Relaxed structures from a DFT study of interstitial Na at the Si core of the basal 30° Shockley partial in SiC (P63mc)

They can include metastable forms and reference structures, such as a clean host or a free molecule. Learned potentials proposed many of the starting structures, and made any amorphous part.

The host after the guest has left (448 C and 448 Si atoms), relaxed in r2SCAN:
896
Lattice="19.1785 -20.1684 -0.681 18.2296 20.1684 0.7312 0 0 12.3107" pbc="T T T"
Si 26.258 -2.168 0.006
Si 11.866 0.262 0.038
C 19.052 -2.834 0.129
C 24.468 -2.81 0.086
Si 20.821 -2.2 0.087
C 15.388 -0.332 0.069
C 17.274 -17.959 0.206
Si 20.836 -17.334 0.206
C 20.895 -5.354 0.224
Si 19.103 -4.73 0.212
Si 15.483 -2.221 0.176
C 15.553 -15.437 0.29
C 20.887 -15.444 0.257
Si 19.113 -14.811 0.266
C 19.141 -12.916 0.293
C 24.501 -12.93 0.323
Si 15.585 -12.291 0.323
Si 20.925 -12.292 0.296
C 15.592 -10.407 0.321
C 20.932 -10.4 0.305
Si 17.369 -9.775 0.299
Si 22.713 -9.765 0.331
C 12.033 -7.895 0.348
C 17.36 -7.882 0.277
C 22.704 -7.861 0.323
Si 15.581 -7.264 0.29
Si 20.917 -7.245 0.279
C 15.559 -5.379 0.259
Si 13.779 -4.758 0.301
Si 24.489 -4.705 0.258
C 13.736 -2.865 0.264
Si 10.248 -2.32 0.331
C 13.806 -12.907 0.359
C 10.258 -10.393 0.418
C 26.29 -10.414 0.409
Si 12.037 -9.777 0.369
Si 10.254 -7.288 0.41
Si 26.288 -7.239 0.434
C 10.249 -5.416 0.415
C 26.292 -5.332 0.42
Si 28.075 -9.783 0.477
C 28.075 -7.875 0.515
Si 8.48 -4.786 0.492
C 8.486 -2.908 0.534
C 31.703 -5.367 0.642
Si 29.93 -4.728 0.608
Si 8.667 0.246 0.591
C 3.224 -2.846 0.677
C 30.012 -2.832 0.704
Si 5.001 -2.223 0.656
Si 31.804 -2.203 0.753
C 5.075 -0.329 0.754
Si 3.328 0.311 0.787
C 31.9 -0.304 0.869
Si 30.16 0.334 0.935
Si 35.432 0.319 0.861
C 3.426 2.201 0.882
Si 7.051 2.785 0.944
C 8.848 2.112 0.991
C 30.207 2.235 1.029
Si 33.743 2.843 0.974
C 7.09 4.683 1.004
Si 5.303 5.335 0.973
Si 28.483 2.964 1.124
C 28.491 4.822 1.146
Si 10.698 5.293 1.129
Si 32.018 5.371 1.067
C 10.691 7.206 1.138
Si 7.113 7.854 1.056
Si 26.711 5.419 1.215
C 26.71 7.296 1.214
Si 12.475 7.844 1.218
Si 28.489 7.902 1.16
C 12.472 9.742 1.237
Si 24.928 10.398 1.219
C 24.931 12.279 1.218
C 25.003 2.239 1.264
Si 12.522 2.783 1.349
Si 23.224 2.859 1.328
C 12.496 4.68 1.259
C 17.863 4.724 1.345
C 23.183 4.749 1.295
Si 16.075 5.346 1.322
Si 21.404 5.37 1.322
C 16.053 7.242 1.286
C 21.385 7.263 1.299
Si 17.829 7.873 1.302
Si 23.155 7.896 1.27
C 17.821 9.761 1.297
C 23.151 9.775 1.258
Si 14.256 10.38 1.276
Si 19.6 10.397 1.292
C 14.268 12.28 1.303
C 19.61 12.289 1.304
Si 12.49 12.907 1.279
Si 17.836 12.911 1.32
Si 23.162 12.907 1.268
C 23.178 14.79 1.303
Si 21.415 15.429 1.345
Si 25.084 0.33 1.353
C 14.337 2.187 1.41
C 19.7 2.215 1.394
Si 17.913 2.836 1.404
C 17.866 14.8 1.359
Si 16.099 15.433 1.371
C 16.159 17.329 1.445
Si 17.939 17.961 1.444
C 18.05 -0.323 1.543
C 23.344 -0.302 1.456
Si 19.796 0.32 1.491
C 18.012 19.857 1.514
C 21.738 -2.823 1.644
Si 23.519 -2.185 1.607
Si 14.446 0.296 1.585
C 19.933 -17.961 1.733
C 16.386 -2.849 1.711
Si 18.14 -2.211 1.654
C 12.658 -0.354 1.684
Si 18.168 -17.331 1.752
C 18.216 -15.441 1.801
Si 16.446 -14.808 1.828
Si 21.793 -14.816 1.804
C 21.819 -12.917 1.833
Si 18.252 -12.292 1.836
C 18.26 -10.404 1.838
Si 20.039 -9.769 1.838
C 14.694 -7.884 1.839
C 20.03 -7.874 1.82
Si 18.246 -7.255 1.808
C 18.222 -5.368 1.763
C 23.589 -5.332 1.806
Si 16.438 -4.742 1.778
Si 21.785 -4.718 1.753
C 27.228 -2.73 1.766
Si 12.823 -2.236 1.797
C 16.471 -12.916 1.854
Si 12.924 -12.278 1.907
Si 23.607 -12.294 1.859
C 12.928 -10.401 1.9
C 23.611 -10.397 1.878
Si 14.702 -9.775 1.861
Si 25.395 -9.763 1.939
Si 12.913 -7.269 1.875
Si 23.6 -7.229 1.867
C 12.892 -5.382 1.857
Si 11.113 -4.76 1.937
Si 27.204 -4.659 1.945
C 11.064 -2.834 1.944
Si 9.366 -9.776 1.966
C 9.364 -7.901 1.955
C 25.39 -7.852 1.961
Si 7.591 -7.278 2.017
C 7.6 -5.402 2.042
Si 28.972 -7.233 2.072
C 28.987 -5.329 2.105
Si 5.841 -4.751 2.107
Si 7.666 -2.261 2.116
Si 32.595 -4.729 2.207
C 5.878 -2.858 2.167
Si 2.354 -2.21 2.231
Si 29.065 -2.168 2.192
C 7.827 -0.369 2.195
C 32.653 -2.833 2.294
Si 34.447 -2.205 2.309
C 2.424 -0.315 2.305
Si 0.672 0.317 2.333
Si 6.027 0.286 2.282
Si 27.63 0.545 2.32
C 34.531 -0.309 2.391
Si 32.772 0.325 2.43
Si 4.345 2.819 2.438
C 29.271 -0.297 2.472
C 6.126 2.173 2.451
C 32.848 2.216 2.509
C 4.395 4.712 2.496
Si 9.78 2.725 2.621
Si 31.093 2.856 2.571
C 9.791 4.643 2.632
C 31.125 4.746 2.611
Si 8.001 5.307 2.569
C 8.009 7.219 2.6
C 27.616 2.365 2.683
Si 29.37 5.415 2.68
C 29.377 7.293 2.691
Si 9.794 7.845 2.669
C 9.791 9.749 2.705
C 25.816 9.777 2.748
Si 25.848 2.923 2.777
C 25.827 4.795 2.766
Si 13.394 5.325 2.801
Si 24.053 5.399 2.818
C 13.376 7.226 2.77
C 18.721 7.254 2.845
C 24.043 7.283 2.805
Si 15.155 7.862 2.816
Si 20.493 7.884 2.837
Si 25.818 7.904 2.76
C 15.148 9.754 2.819
C 20.488 9.769 2.827
Si 11.574 10.385 2.766
Si 16.929 10.391 2.835
Si 22.264 10.402 2.803
C 11.577 12.292 2.801
C 22.271 12.289 2.809
Si 20.5 12.913 2.843
C 26.033 -0.244 2.923
C 11.605 2.133 2.891
C 22.348 2.232 2.882
Si 15.235 2.821 2.937
Si 20.57 2.848 2.918
C 15.189 4.71 2.861
C 20.524 4.737 2.872
Si 18.742 5.36 2.876
C 16.939 12.287 2.854
Si 15.161 12.91 2.852
C 15.19 14.802 2.894
C 20.523 14.8 2.88
Si 18.757 15.433 2.907
C 20.684 -0.311 3.041
Si 22.43 0.337 2.977
C 17.032 2.204 2.953
C 18.805 17.327 2.972
C 15.396 -0.337 3.112
Si 17.141 0.309 3.06
C 19.033 -2.836 3.201
C 24.436 -2.783 3.197
Si 15.484 -2.225 3.239
Si 20.793 -2.199 3.155
Si 26.22 -2.105 3.226
C 17.271 -17.96 3.283
Si 20.838 -17.334 3.282
C 20.889 -15.443 3.334
Si 19.114 -14.81 3.343
C 15.56 -5.379 3.332
C 20.895 -5.355 3.3
Si 19.1 -4.73 3.287
Si 24.48 -4.684 3.348
C 13.737 -2.87 3.32
Si 11.788 0.252 3.286
C 15.552 -15.438 3.367
C 13.806 -12.907 3.436
C 19.142 -12.915 3.371
C 24.501 -12.922 3.401
Si 15.585 -12.291 3.399
Si 20.927 -12.29 3.373
C 15.592 -10.407 3.395
C 20.934 -10.398 3.382
Si 12.037 -9.777 3.445
Si 17.369 -9.775 3.375
Si 22.716 -9.761 3.409
C 12.034 -7.895 3.426
C 17.361 -7.882 3.352
C 22.708 -7.86 3.401
Si 15.581 -7.264 3.367
Si 20.918 -7.245 3.356
Si 13.78 -4.761 3.373
C 10.258 -10.39 3.496
C 26.29 -10.398 3.488
Si 10.254 -7.289 3.478
Si 26.292 -7.195 3.509
C 10.248 -5.418 3.485
C 26.289 -5.277 3.491
Si 28.073 -9.766 3.554
C 28.07 -7.853 3.593
Si 8.477 -4.793 3.581
C 8.474 -2.919 3.644
Si 10.227 -2.319 3.592
C 31.672 -5.352 3.719
Si 29.89 -4.7 3.686
C 3.227 -2.846 3.749
Si 5.004 -2.223 3.725
C 29.916 -2.803 3.774
Si 31.739 -2.19 3.828
C 5.085 -0.328 3.797
Si 3.332 0.311 3.844
Si 8.592 0.261 3.841
Si 35.426 0.318 3.939
C 31.859 -0.297 3.959
Si 30.099 0.347 4.023
C 3.43 2.201 3.957
Si 7.036 2.802 4.029
C 8.812 2.137 4.087
C 30.2 2.236 4.111
Si 33.739 2.841 4.051
C 7.082 4.694 4.084
Si 5.3 5.344 4.051
Si 32.017 5.37 4.145
Si 7.112 7.863 4.134
C 10.216 -0.509 4.154
Si 28.47 2.927 4.211
C 28.484 4.803 4.227
Si 10.699 5.295 4.203
C 10.692 7.21 4.214
Si 28.488 7.906 4.237
C 24.98 2.295 4.331
C 12.502 4.685 4.33
Si 26.711 5.42 4.291
C 26.71 7.298 4.291
Si 12.474 7.849 4.295
Si 23.153 7.899 4.347
C 12.467 9.751 4.314
C 23.151 9.777 4.335
Si 24.928 10.4 4.296
C 24.932 12.281 4.294
Si 23.162 12.908 4.343
Si 25.069 0.417 4.401
Si 12.535 2.793 4.42
Si 23.209 2.881 4.4
C 17.86 4.724 4.423
C 23.174 4.764 4.371
Si 16.073 5.346 4.4
Si 21.398 5.378 4.399
C 16.052 7.242 4.364
C 21.381 7.268 4.376
Si 17.827 7.875 4.379
C 17.82 9.763 4.374
Si 14.251 10.387 4.353
Si 19.599 10.398 4.369
C 14.256 12.289 4.38
C 19.607 12.291 4.381
Si 12.474 12.921 4.357
Si 17.832 12.913 4.398
C 17.858 14.803 4.436
C 23.179 14.791 4.376
Si 16.086 15.435 4.447
Si 21.416 15.43 4.42
C 23.328 -0.276 4.512
C 14.354 2.189 4.482
C 19.696 2.217 4.473
Si 17.909 2.835 4.483
C 16.136 17.33 4.52
Si 17.928 17.962 4.521
C 18.028 -0.321 4.623
Si 14.532 0.295 4.646
Si 19.781 0.321 4.569
C 18.007 19.857 4.593
C 21.681 -2.818 4.707
Si 18.126 -2.21 4.73
Si 23.434 -2.166 4.662
C 12.844 -0.369 4.74
C 19.936 -17.961 4.809
Si 18.169 -17.331 4.828
C 18.218 -5.366 4.839
Si 21.775 -4.713 4.829
C 16.371 -2.845 4.789
C 18.216 -15.441 4.877
Si 16.446 -14.808 4.905
Si 21.791 -14.81 4.883
C 16.471 -12.915 4.931
C 21.82 -12.911 4.911
Si 18.252 -12.292 4.913
Si 23.61 -12.289 4.937
C 18.259 -10.403 4.915
Si 14.707 -9.78 4.939
Si 20.038 -9.769 4.916
C 14.705 -7.896 4.916
C 20.028 -7.873 4.896
Si 18.244 -7.255 4.884
Si 23.599 -7.221 4.946
C 12.927 -5.421 4.935
C 23.583 -5.33 4.887
Si 16.432 -4.74 4.855
C 27.151 -2.689 4.946
Si 12.87 -2.264 4.87
Si 12.924 -12.277 4.984
C 12.929 -10.399 4.977
C 23.616 -10.388 4.957
Si 9.367 -9.772 5.044
Si 25.401 -9.742 5.02
C 9.367 -7.892 5.033
C 25.4 -7.811 5.047
Si 12.93 -7.289 4.953
Si 11.153 -4.84 5.011
C 11.165 -3.011 5.013
Si 7.59 -7.279 5.096
C 7.592 -5.407 5.122
Si 27.18 -4.613 5.063
Si 28.963 -7.215 5.154
C 28.963 -5.309 5.192
Si 5.832 -4.757 5.185
C 5.846 -2.871 5.247
Si 7.603 -2.253 5.199
Si 32.576 -4.726 5.283
Si 2.361 -2.21 5.305
Si 28.979 -2.137 5.308
C 7.615 -0.359 5.296
C 32.609 -2.83 5.367
Si 34.425 -2.203 5.384
C 2.442 -0.314 5.38
Si 0.679 0.316 5.408
Si 5.93 0.302 5.373
C 29.161 -0.26 5.537
C 34.525 -0.309 5.465
Si 32.768 0.324 5.498
C 6.102 2.187 5.531
Si 4.335 2.831 5.518
C 32.845 2.215 5.586
Si 31.091 2.857 5.645
C 4.389 4.721 5.574
Si 8.003 5.31 5.644
Si 9.799 2.738 5.688
C 9.796 4.651 5.708
C 31.124 4.747 5.688
Si 29.37 5.419 5.749
C 8.009 7.222 5.676
Si 9.794 7.849 5.745
C 27.582 2.38 5.758
C 25.819 4.813 5.846
C 13.375 7.225 5.847
C 29.377 7.295 5.765
Si 25.818 7.906 5.838
C 9.788 9.758 5.781
C 25.817 9.78 5.826
Si 11.57 10.393 5.845
C 10.244 -0.518 5.894
C 25.877 -0.174 5.938
Si 25.826 2.949 5.85
C 15.187 4.71 5.942
C 20.521 4.741 5.949
Si 13.392 5.323 5.881
Si 24.046 5.41 5.896
C 18.72 7.255 5.922
C 24.04 7.29 5.883
Si 15.154 7.863 5.893
Si 20.492 7.887 5.914
C 15.146 9.756 5.895
C 20.488 9.772 5.904
Si 16.927 10.393 5.912
Si 22.264 10.403 5.881
C 11.569 12.303 5.882
C 16.934 12.29 5.931
C 22.272 12.291 5.886
Si 15.155 12.914 5.929
Si 20.5 12.914 5.92
Si 22.423 0.349 6.047
C 11.637 2.151 5.951
C 17.031 2.205 6.037
C 22.346 2.243 5.962
Si 15.232 2.82 6.018
Si 20.566 2.853 5.996
Si 18.741 5.362 5.953
C 15.177 14.807 5.97
C 20.524 14.801 5.956
Si 18.757 15.435 5.981
C 18.807 17.329 6.043
C 20.68 -0.308 6.117
Si 27.57 0.557 6.108
C 24.277 -2.784 6.216
Si 20.774 -2.197 6.232
C 15.389 -0.332 6.225
Si 11.867 0.262 6.193
Si 17.138 0.31 6.161
C 19.021 -2.835 6.28
Si 15.485 -2.221 6.331
Si 25.982 -2.009 6.275
C 17.271 -17.959 6.358
Si 20.837 -17.333 6.36
C 15.552 -15.438 6.443
C 20.888 -15.442 6.411
Si 19.114 -14.81 6.42
C 19.141 -12.915 6.448
C 17.361 -7.881 6.432
Si 15.581 -7.263 6.445
Si 20.915 -7.245 6.432
C 15.56 -5.378 6.414
C 20.889 -5.354 6.377
Si 19.096 -4.73 6.365
Si 24.455 -4.662 6.433
C 13.737 -2.865 6.42
C 13.805 -12.907 6.514
C 24.503 -12.925 6.478
Si 15.584 -12.291 6.478
Si 20.926 -12.29 6.451
C 15.592 -10.406 6.476
C 20.932 -10.399 6.46
Si 12.038 -9.777 6.524
Si 17.369 -9.774 6.454
Si 22.713 -9.761 6.485
C 12.034 -7.895 6.504
C 22.703 -7.861 6.476
Si 13.78 -4.758 6.457
Si 10.249 -2.32 6.487
C 10.258 -10.392 6.574
C 26.291 -10.401 6.561
Si 28.071 -9.762 6.633
Si 10.254 -7.287 6.566
Si 26.297 -7.161 6.619
C 10.25 -5.416 6.57
C 26.305 -5.184 6.647
Si 8.48 -4.787 6.648
C 28.07 -7.842 6.678
C 8.487 -2.908 6.689
Si 8.668 0.246 6.747
C 31.666 -5.346 6.802
Si 29.874 -4.701 6.777
C 3.225 -2.846 6.831
Si 5.002 -2.223 6.81
C 29.838 -2.802 6.901
Si 31.722 -2.194 6.922
C 5.075 -0.329 6.909
Si 3.328 0.312 6.941
C 31.871 -0.302 7.027
Si 35.425 0.319 7.011
C 3.427 2.202 7.037
Si 30.13 0.334 7.095
C 8.848 2.113 7.146
Si 7.051 2.786 7.099
Si 33.739 2.842 7.126
Si 5.304 5.338 7.127
C 30.194 2.236 7.186
C 7.09 4.684 7.159
Si 32.016 5.37 7.222
Si 7.113 7.862 7.209
Si 28.474 2.974 7.279
C 28.488 4.829 7.302
Si 10.697 5.294 7.283
C 10.691 7.209 7.291
Si 28.488 7.904 7.316
C 24.969 2.317 7.417
C 12.496 4.68 7.414
Si 26.708 5.425 7.371
C 16.053 7.243 7.44
C 26.708 7.3 7.371
Si 12.474 7.849 7.37
Si 23.152 7.899 7.426
C 12.468 9.749 7.388
C 23.15 9.778 7.414
Si 14.251 10.387 7.43
Si 19.599 10.399 7.447
Si 24.928 10.399 7.374
C 24.931 12.28 7.373
Si 12.473 12.923 7.438
Si 23.162 12.907 7.423
Si 25.011 0.45 7.487
Si 12.522 2.783 7.504
Si 23.2 2.893 7.484
C 17.862 4.726 7.501
C 23.17 4.772 7.45
Si 16.075 5.347 7.477
Si 21.395 5.382 7.478
C 21.38 7.271 7.454
Si 17.828 7.875 7.457
C 17.821 9.764 7.45
C 14.256 12.29 7.458
C 19.608 12.291 7.458
Si 17.833 12.913 7.473
C 17.86 14.802 7.51
C 23.178 14.79 7.458
Si 16.089 15.435 7.519
Si 21.415 15.43 7.499
C 23.303 -0.276 7.607
C 14.338 2.187 7.566
C 19.7 2.218 7.553
Si 17.912 2.837 7.562
C 16.143 17.33 7.581
Si 17.931 17.962 7.59
Si 23.388 -2.174 7.738
C 18.049 -0.322 7.704
Si 14.448 0.296 7.741
Si 19.793 0.323 7.652
C 18.007 19.858 7.665
C 21.655 -2.823 7.796
Si 18.136 -2.211 7.816
C 12.66 -0.354 7.84
C 19.933 -17.96 7.885
Si 18.168 -17.331 7.904
C 18.221 -5.366 7.92
Si 16.437 -4.741 7.935
Si 21.765 -4.719 7.912
C 16.384 -2.848 7.871
C 18.216 -15.441 7.954
Si 16.446 -14.808 7.982
Si 21.793 -14.816 7.959
C 16.471 -12.916 8.008
C 21.819 -12.917 7.988
Si 18.252 -12.292 7.99
Si 23.606 -12.295 8.014
C 18.26 -10.404 7.993
C 23.61 -10.397 8.032
Si 14.703 -9.774 8.017
Si 20.038 -9.769 7.994
C 14.694 -7.883 7.994
C 20.029 -7.873 7.975
Si 12.913 -7.269 8.031
Si 18.246 -7.254 7.963
Si 23.592 -7.231 8.02
C 12.893 -5.382 8.013
C 23.57 -5.337 7.964
Si 12.825 -2.236 7.953
Si 12.924 -12.278 8.062
C 12.928 -10.4 8.055
Si 9.366 -9.776 8.121
Si 25.394 -9.762 8.087
C 9.364 -7.9 8.11
C 25.385 -7.85 8.111
Si 11.113 -4.76 8.092
C 11.065 -2.834 8.1
Si 7.591 -7.278 8.172
Si 28.981 -7.244 8.243
C 7.6 -5.402 8.197
C 29.016 -5.35 8.302
Si 5.841 -4.751 8.262
C 5.878 -2.858 8.322
Si 7.666 -2.261 8.272
Si 27.257 -4.666 8.351
Si 32.6 -4.729 8.357
C 32.661 -2.831 8.427
Si 2.354 -2.21 8.382
Si 34.452 -2.204 8.447
C 7.826 -0.369 8.35
Si 6.026 0.286 8.436
C 2.423 -0.315 8.458
C 34.53 -0.308 8.541
Si 0.671 0.318 8.484
Si 27.625 0.548 8.461
Si 29.128 -2.169 8.594
Si 32.77 0.327 8.582
C 6.126 2.173 8.605
Si 4.345 2.819 8.592
C 4.395 4.712 8.65
Si 26.019 -1.992 8.679
C 29.269 -0.287 8.662
C 32.846 2.217 8.661
Si 31.091 2.856 8.724
Si 8.001 5.308 8.722
C 27.611 2.368 8.833
Si 9.78 2.725 8.776
C 9.79 4.643 8.786
C 31.124 4.746 8.766
Si 29.369 5.416 8.836
C 8.009 7.22 8.752
C 29.376 7.294 8.847
Si 9.794 7.846 8.82
Si 25.843 2.928 8.941
C 25.825 4.799 8.928
C 13.377 7.225 8.922
Si 25.818 7.904 8.918
C 9.791 9.751 8.855
C 25.816 9.777 8.905
Si 11.577 10.382 8.923
C 25.983 -0.166 8.993
C 11.605 2.133 9.046
C 22.349 2.239 9.046
C 15.189 4.71 9.017
C 20.523 4.739 9.029
Si 13.394 5.325 8.955
Si 18.742 5.361 9.033
Si 24.051 5.402 8.976
C 18.72 7.255 9
C 24.042 7.285 8.961
Si 15.156 7.861 8.969
Si 20.492 7.886 8.993
C 15.149 9.754 8.97
C 20.487 9.771 8.982
Si 16.93 10.391 8.989
Si 22.264 10.402 8.959
C 11.584 12.286 8.963
C 16.94 12.287 9.008
C 22.271 12.29 8.964
Si 15.163 12.909 9.005
Si 20.5 12.913 8.997
C 15.193 14.801 9.044
C 20.523 14.8 9.033
Si 22.431 0.345 9.145
C 17.033 2.205 9.111
Si 15.236 2.821 9.093
Si 20.569 2.851 9.079
Si 18.757 15.433 9.057
C 18.803 17.328 9.117
C 20.687 -0.308 9.209
Si 17.143 0.309 9.221
C 27.474 -2.869 9.274
C 24.396 -2.784 9.257
Si 20.791 -2.196 9.333
C 15.398 -0.336 9.27
C 17.272 -17.959 9.436
Si 20.837 -17.335 9.436
Si 19.097 -4.73 9.448
C 19.033 -2.834 9.372
Si 15.486 -2.224 9.398
Si 11.788 0.252 9.442
C 15.553 -15.437 9.521
C 20.888 -15.444 9.488
Si 19.113 -14.811 9.498
C 19.141 -12.916 9.525
Si 20.925 -12.292 9.528
C 20.931 -10.401 9.537
Si 17.369 -9.775 9.531
C 17.361 -7.882 9.508
Si 15.582 -7.264 9.523
Si 20.915 -7.246 9.513
C 15.561 -5.378 9.49
C 20.889 -5.355 9.462
Si 13.781 -4.76 9.53
Si 24.481 -4.695 9.492
C 13.738 -2.869 9.477
C 13.806 -12.907 9.591
C 24.499 -12.927 9.555
Si 15.585 -12.291 9.554
C 15.593 -10.407 9.551
C 26.287 -10.41 9.638
Si 12.037 -9.777 9.6
Si 22.713 -9.767 9.564
C 12.034 -7.895 9.581
C 22.702 -7.865 9.555
Si 10.254 -7.289 9.634
C 10.248 -5.418 9.641
C 10.257 -10.391 9.652
Si 28.075 -9.785 9.71
Si 26.275 -7.262 9.682
C 26.26 -5.39 9.715
Si 8.477 -4.793 9.736
Si 10.227 -2.319 9.747
C 28.072 -7.881 9.753
C 8.474 -2.919 9.8
C 31.723 -5.376 9.882
Si 29.966 -4.728 9.864
C 3.224 -2.846 9.903
Si 5.002 -2.223 9.879
C 30.128 -2.832 9.996
Si 31.855 -2.193 10.009
C 5.084 -0.328 9.952
Si 3.332 0.311 9.998
Si 8.592 0.261 9.996
C 31.887 -0.295 10.121
Si 35.432 0.319 10.09
C 3.429 2.201 10.111
Si 30.121 0.349 10.194
C 8.812 2.137 10.242
Si 7.036 2.801 10.184
Si 33.742 2.843 10.203
C 7.082 4.693 10.238
Si 5.299 5.341 10.206
C 10.215 -0.509 10.309
C 30.208 2.236 10.271
Si 32.018 5.371 10.299
Si 7.111 7.855 10.286
Si 28.474 2.921 10.362
C 28.486 4.798 10.383
Si 10.699 5.293 10.357
C 10.692 7.206 10.367
C 26.71 7.294 10.449
Si 12.476 7.843 10.448
Si 28.488 7.905 10.394
C 24.931 12.281 10.45
C 24.999 2.258 10.501
C 12.502 4.684 10.485
C 23.182 4.754 10.528
Si 26.713 5.415 10.451
C 16.052 7.241 10.518
C 21.384 7.265 10.531
Si 17.828 7.873 10.535
Si 23.154 7.897 10.504
C 12.473 9.74 10.466
C 17.821 9.761 10.528
C 23.151 9.776 10.491
Si 14.258 10.379 10.508
Si 19.6 10.397 10.525
Si 24.928 10.399 10.452
C 14.273 12.276 10.536
C 19.61 12.29 10.536
Si 12.497 12.902 10.515
Si 23.162 12.908 10.499
C 23.178 14.791 10.53
Si 25.114 0.358 10.567
C 14.354 2.189 10.638
C 19.698 2.216 10.633
Si 12.535 2.793 10.575
Si 17.91 2.834 10.64
Si 23.224 2.866 10.563
C 17.861 4.724 10.579
Si 16.074 5.345 10.555
Si 21.403 5.373 10.555
Si 17.836 12.911 10.552
C 17.865 14.8 10.589
Si 16.097 15.433 10.598
Si 21.415 15.43 10.575
C 23.363 -0.289 10.675
Si 19.788 0.321 10.734
C 16.15 17.33 10.662
Si 17.935 17.961 10.669
C 18.011 19.857 10.745
Si 23.524 -2.173 10.818
C 18.033 -0.32 10.785
Si 14.532 0.295 10.802
C 21.742 -2.818 10.874
Si 18.134 -2.209 10.897
C 12.843 -0.369 10.895
C 19.936 -17.962 10.964
Si 18.169 -17.332 10.983
C 18.216 -15.442 11.033
Si 21.789 -14.814 11.038
Si 18.244 -7.255 11.042
C 18.218 -5.366 10.999
C 23.581 -5.334 11.036
Si 16.432 -4.74 11.014
Si 21.783 -4.716 10.987
C 27.438 -2.91 10.955
C 16.376 -2.844 10.951
Si 12.869 -2.263 11.026
Si 16.446 -14.808 11.06
C 16.47 -12.915 11.087
C 21.815 -12.918 11.067
Si 12.925 -12.278 11.139
Si 18.251 -12.292 11.068
Si 23.603 -12.3 11.093
C 12.929 -10.4 11.133
C 18.259 -10.404 11.071
C 23.606 -10.405 11.112
Si 14.707 -9.78 11.094
Si 20.037 -9.77 11.072
C 14.705 -7.897 11.072
C 20.027 -7.874 11.054
Si 12.93 -7.289 11.108
Si 23.597 -7.236 11.098
C 12.926 -5.421 11.09
Si 9.367 -9.773 11.2
Si 25.389 -9.779 11.174
C 9.366 -7.893 11.189
C 25.379 -7.881 11.2
Si 11.153 -4.84 11.166
Si 27.251 -4.771 11.225
C 11.165 -3.011 11.169
Si 7.59 -7.279 11.251
Si 28.995 -7.269 11.309
C 7.592 -5.407 11.278
C 29.033 -5.387 11.347
Si 5.831 -4.757 11.34
Si 32.621 -4.735 11.442
C 5.845 -2.871 11.402
Si 7.602 -2.253 11.354
C 32.708 -2.839 11.533
Si 2.361 -2.211 11.461
Si 29.161 -2.205 11.477
Si 34.476 -2.206 11.544
C 7.614 -0.359 11.451
C 2.443 -0.315 11.535
Si 5.929 0.302 11.528
C 34.545 -0.309 11.621
Si 0.68 0.316 11.563
C 29.201 -0.296 11.704
Si 32.792 0.33 11.656
C 6.102 2.187 11.686
C 32.854 2.219 11.742
Si 4.334 2.83 11.673
C 4.388 4.718 11.729
Si 9.799 2.738 11.843
Si 31.1 2.86 11.801
C 31.128 4.748 11.844
Si 8.002 5.307 11.8
C 8.009 7.217 11.831
C 27.601 2.357 11.91
C 9.796 4.65 11.863
Si 29.372 5.416 11.904
C 29.378 7.293 11.921
Si 9.795 7.84 11.9
C 9.794 9.742 11.936
C 10.243 -0.518 12.049
Si 25.843 2.918 12.013
C 25.825 4.791 12.006
Si 13.392 5.321 12.036
C 13.375 7.222 12.003
C 24.044 7.282 12.039
Si 15.155 7.859 12.049
Si 25.819 7.904 11.994
C 25.817 9.778 11.982
Si 11.582 10.372 12
Si 22.264 10.402 12.037
C 11.595 12.27 12.036
C 22.272 12.29 12.042
C 25.978 -0.309 12.097
C 11.636 2.151 12.106
C 22.358 2.226 12.12
C 15.187 4.709 12.098
C 20.527 4.734 12.105
Si 18.745 5.359 12.109
Si 24.053 5.397 12.053
C 18.722 7.253 12.078
Si 20.495 7.883 12.07
C 15.149 9.75 12.051
C 20.488 9.768 12.06
Si 16.931 10.388 12.068
C 16.944 12.283 12.087
Si 15.169 12.905 12.085
Si 20.501 12.913 12.076
C 15.207 14.795 12.127
C 20.525 14.8 12.111
Si 18.759 15.434 12.137
Si 22.456 0.33 12.209
C 17.03 2.205 12.192
Si 15.232 2.82 12.173
Si 20.576 2.846 12.154
C 18.807 17.329 12.199
C 20.703 -0.312 12.277
Si 17.137 0.31 12.316
Si 27.612 0.534 12.267
